Relaxed point defects in Sn4B2O11 (P2/c)

Each is one defect in a periodic cell, named by the atoms that it adds and removes. Nearby atoms may have rearranged, and its site needn't be the most stable one. Unless it was free, the lattice is the bulk crystal's, which may come from another functional.

Sn in place of one B atom (B11O66Sn25, charge -1), loosely relaxed in r2SCAN:
102
Lattice="9.0318 3.222 0.0006 0 9.666 0 -0.4896 -3.222 13.3819" pbc="T T T"
O 7.407 4.812 0.282
O 7.501 8.005 0.273
O 7.309 11.26 0.279
Sn 4.429 10.65 0.549
O 5.248 6.266 1.304
O 5.255 3.17 1.412
Sn 7.238 3.227 1.624
Sn 7.22 6.438 1.587
O 5.435 9.312 1.586
O 0.228 0.004 1.675
O 0.29 3.226 1.655
O 2.919 3.294 1.721
Sn 1.547 4.854 1.736
O 0.336 6.483 1.664
O 2.92 6.484 1.68
Sn 1.592 8.118 1.735
Sn 7.341 9.624 1.657
O 2.803 9.754 1.703
Sn 1.487 1.619 1.756
B 4.267 6.653 2.112
B 4.237 3.525 2.224
O 7.259 4.853 2.924
O 7.41 7.985 2.946
O 7.325 11.292 2.909
O 4.37 4.064 3.449
O 4.42 7.197 3.352
O 1.516 1.647 3.787
O 1.52 4.849 3.774
O 1.509 8.049 3.771
O 4.517 1.697 3.949
B 4.502 3.065 4.547
B 4.538 6.644 4.602
B 4.575 10.177 4.628
Sn 7.26 1.652 4.949
O 5.912 9.711 4.887
O 8.541 3.247 4.994
Sn 7.225 4.838 4.975
O 5.888 6.482 5.035
Sn 7.265 8.069 4.968
O 8.514 9.687 5.004
Sn 1.582 0.01 5.067
Sn 1.595 3.233 5.132
O 5.935 3.241 5.073
O 8.517 6.436 5.057
Sn 1.565 6.451 5.094
O 3.565 9.46 5.121
O 3.533 6.337 5.406
O 3.52 3.22 5.53
O 1.386 1.575 6.413
O 1.315 4.854 6.402
O 1.39 8.067 6.39
O 7.178 1.615 7.01
O 7.174 4.846 7.023
O 7.159 8.085 7.007
O 4.968 0.177 8.028
O 4.98 6.657 8.004
O 4.972 3.402 8.075
Sn 6.953 3.226 8.274
Sn 6.961 6.45 8.269
Sn 6.958 9.677 8.282
O 0.002 -0.012 8.439
O 2.634 -0.036 8.421
Sn 1.252 1.595 8.419
O 0.003 3.216 8.41
O 2.627 3.188 8.447
Sn 1.258 4.817 8.405
O 0.007 6.44 8.445
O 2.636 6.411 8.398
Sn 1.256 8.043 8.398
B 3.985 6.2 8.734
B 3.977 -0.241 8.795
B 3.974 2.98 8.826
O 6.955 1.607 9.611
O 6.979 4.837 9.615
O 6.956 8.048 9.613
O 4.168 5.487 9.922
O 4.128 2.301 10.036
O 4.145 8.76 10.01
O 1.32 -1.626 10.444
O 1.259 4.815 10.44
O 1.26 1.617 10.46
B 4.292 6.081 11.143
B 4.278 -0.219 11.204
B 4.278 2.97 11.243
O 5.609 -0.036 11.638
Sn 6.971 1.593 11.644
O 5.619 3.187 11.645
O 8.261 3.181 11.622
Sn 7.032 4.797 11.646
O 5.586 6.353 11.632
Sn 6.98 8.03 11.645
O 8.22 9.653 11.64
Sn 1.228 6.43 11.737
O 8.243 6.443 11.659
Sn 1.29 0.004 11.769
Sn 1.3 3.226 11.794
O 3.248 6.375 11.929
O 3.277 0.209 11.957
O 3.286 3.399 12.002
O 1.148 -1.611 13.042
O 1.125 1.617 13.066
O 1.095 4.852 13.053
